Relaxed structures: AlP0.5625Sb0.4375/GaAs0.75P0.125Sb0.125 on GaAs(001)

Each layer is strained to the substrate's lattice, and an alloy is one quasirandom cell.

A superlattice of the two layers (Al24As17Ga24P18Sb13), relaxed in r2SCAN:
96
Lattice="7.9917 0 0 0 7.9917 0 0 0 34.6938" pbc="T T T"
Al 0.149 0.033 0.747
Al 3.82 0.146 0.84
Al 0.002 3.948 0.845
Al 4.005 3.855 0.932
P 1.971 3.945 2.21
Sb 6.013 0.031 2.257
P 1.95 0.053 2.263
P 6.032 3.922 2.268
Al 1.91 5.978 3.486
Al 1.959 2.019 3.636
Al 6.136 5.836 3.677
Al 6.013 2.113 3.826
P 3.914 2.027 5.04
P 0.098 5.965 5.024
P 0.065 2.021 5.076
Sb 3.951 5.976 5.11
Al 0.149 3.998 6.403
Al 0.132 7.987 6.372
Al 3.841 0.187 6.537
Al 3.822 3.82 6.571
P 1.933 0.052 7.946
Sb 6.036 0.066 7.959
P 1.928 3.942 7.955
Sb 6.032 3.94 7.966
Al 1.976 5.975 9.209
Al 1.859 2.018 9.378
Al 5.971 6.002 9.523
Al 6.191 2 9.697
P 0.128 2.043 11.026
Sb 3.935 2.023 11.013
Sb 3.877 5.947 11.021
Sb 0.08 5.969 11.016
Al 0.168 0.165 12.439
Al 0.05 3.847 12.584
Al 3.796 7.984 12.614
Al 3.971 3.98 12.749
P 1.919 0.048 14.019
Sb 6.035 0.024 13.958
P 6.057 3.926 13.984
P 1.952 3.95 14.041
Al 1.829 6.006 15.282
Al 1.993 1.988 15.426
Al 6.197 5.835 15.39
Al 5.988 2.109 15.532
P 0.032 2.002 16.782
P 3.956 2.004 16.821
P 0.055 5.981 16.849
Sb 3.977 5.993 16.765
Ga 0.11 3.947 18.133
Ga 0.008 0.052 18.176
Ga 3.867 3.877 18.244
Ga 3.996 0.121 18.281
As 1.97 0.053 19.681
As 6.028 0.08 19.666
As 1.954 3.939 19.718
Sb 6.017 3.961 19.664
Ga 1.913 5.996 21.041
Ga 6.095 6.104 21.083
Ga 2.01 1.992 21.22
Ga 5.976 1.936 21.269
As 0.003 1.989 22.646
P 3.992 1.988 22.607
As 0.011 6.005 22.584
Sb 3.998 6.003 22.567
Ga 3.987 0.119 24.05
Ga 7.946 4.001 24.048
Ga 0.01 7.985 24.034
Ga 4.046 3.877 24.06
As 1.996 0.019 25.447
As 5.997 0.012 25.446
As 1.999 3.981 25.442
P 5.997 3.976 25.445
Ga 6.005 2.037 26.837
Ga 5.985 5.947 26.821
Ga 2.006 6.007 26.843
Ga 1.99 1.989 26.867
As 0 1.984 28.257
As 3.998 1.988 28.268
As 0.001 6.006 28.268
As 3.994 6.008 28.262
Ga 0.063 3.971 29.639
Ga 3.929 4.004 29.648
Ga 7.986 0.027 29.726
Ga 4.005 7.988 29.732
As 1.991 3.971 31.105
As 1.995 0.017 31.159
As 6 0.034 31.186
Sb 5.997 3.99 31.19
Ga 1.927 5.958 32.513
Ga 2.048 2.028 32.612
Ga 5.927 1.922 32.749
Ga 6.1 6.102 32.66
As 0.036 2.009 34.037
P 3.945 2.013 34.098
As 0.064 5.977 34.101
Sb 3.967 5.983 34.101
